Relaxed crystal structures

KLiPt (P4/nmm), relaxed in r2SCAN+rVV10:
{"group": "P4/nmm", "origin": 2, "cell": {"a": 4.411, "c": 7.015}, "sites": [["Li", "2a", 0.75, 0.25, 0], ["Pt", "2c", 0.25, 0.25, 0.184], ["K", "2c", 0.25, 0.25, 0.66]]}

LiTiBi (P4/nmm), relaxed in r2SCAN+rVV10:
{"group": "P4/nmm", "origin": 2, "cell": {"a": 4.205, "c": 7.383}, "sites": [["Ti", "2a", 0.75, 0.25, 0], ["Bi", "2c", 0.25, 0.25, 0.2727], ["Li", "2c", 0.25, 0.25, 0.6673]]}

LiZrBi (P4/nmm), relaxed in r2SCAN+rVV10:
{"group": "P4/nmm", "origin": 2, "cell": {"a": 4.394, "c": 7.565}, "sites": [["Zr", "2a", 0.75, 0.25, 0], ["Bi", "2c", 0.25, 0.25, 0.281], ["Li", "2c", 0.25, 0.25, 0.6684]]}

LiRhBi (P4/nmm), relaxed in r2SCAN+rVV10:
{"group": "P4/nmm", "origin": 2, "cell": {"a": 4.192, "c": 6.439}, "sites": [["Rh", "2a", 0.75, 0.25, 0], ["Bi", "2c", 0.25, 0.25, 0.2698], ["Li", "2c", 0.25, 0.25, 0.7336]]}

LiPtBi (P4/nmm), relaxed in r2SCAN+rVV10:
{"group": "P4/nmm", "origin": 2, "cell": {"a": 4.176, "c": 6.47}, "sites": [["Pt", "2a", 0.75, 0.25, 0], ["Bi", "2c", 0.25, 0.25, 0.3003], ["Li", "2c", 0.25, 0.25, 0.7518]]}

LiIrBi (P4/nmm), relaxed in r2SCAN+rVV10:
{"group": "P4/nmm", "origin": 2, "cell": {"a": 4.208, "c": 6.404}, "sites": [["Ir", "2a", 0.75, 0.25, 0], ["Bi", "2c", 0.25, 0.25, 0.275], ["Li", "2c", 0.25, 0.25, 0.7445]]}

LiScBi (P4/nmm), relaxed in r2SCAN+rVV10:
{"group": "P4/nmm", "origin": 2, "cell": {"a": 4.58, "c": 7.369}, "sites": [["Sc", "2a", 0.75, 0.25, 0], ["Bi", "2c", 0.25, 0.25, 0.263], ["Li", "2c", 0.25, 0.25, 0.6558]]}

LiRhSb (P4/nmm), relaxed in r2SCAN+rVV10:
{"group": "P4/nmm", "origin": 2, "cell": {"a": 4.123, "c": 6.354}, "sites": [["Rh", "2a", 0.75, 0.25, 0], ["Sb", "2c", 0.25, 0.25, 0.2559], ["Li", "2c", 0.25, 0.25, 0.7062]]}

LiRhBi (F-43m), relaxed in r2SCAN+rVV10:
{"group": "F-43m", "cell": {"a": 6.195}, "sites": [["Li", "4a", 0, 0, 0], ["Bi", "4b", 0.5, 0.5, 0.5], ["Rh", "4c", 0.25, 0.25, 0.25]]}

LiRhBi (Pnma), relaxed in r2SCAN+rVV10:
{"group": "Pnma", "cell": {"a": 7.03, "b": 4.414, "c": 7.518}, "sites": [["Li", "4c", -0.0025, 0.25, 0.7128], ["Rh", "4c", 0.129, 0.25, 0.0524], ["Bi", "4c", 0.7528, 0.25, 0.1098]]}
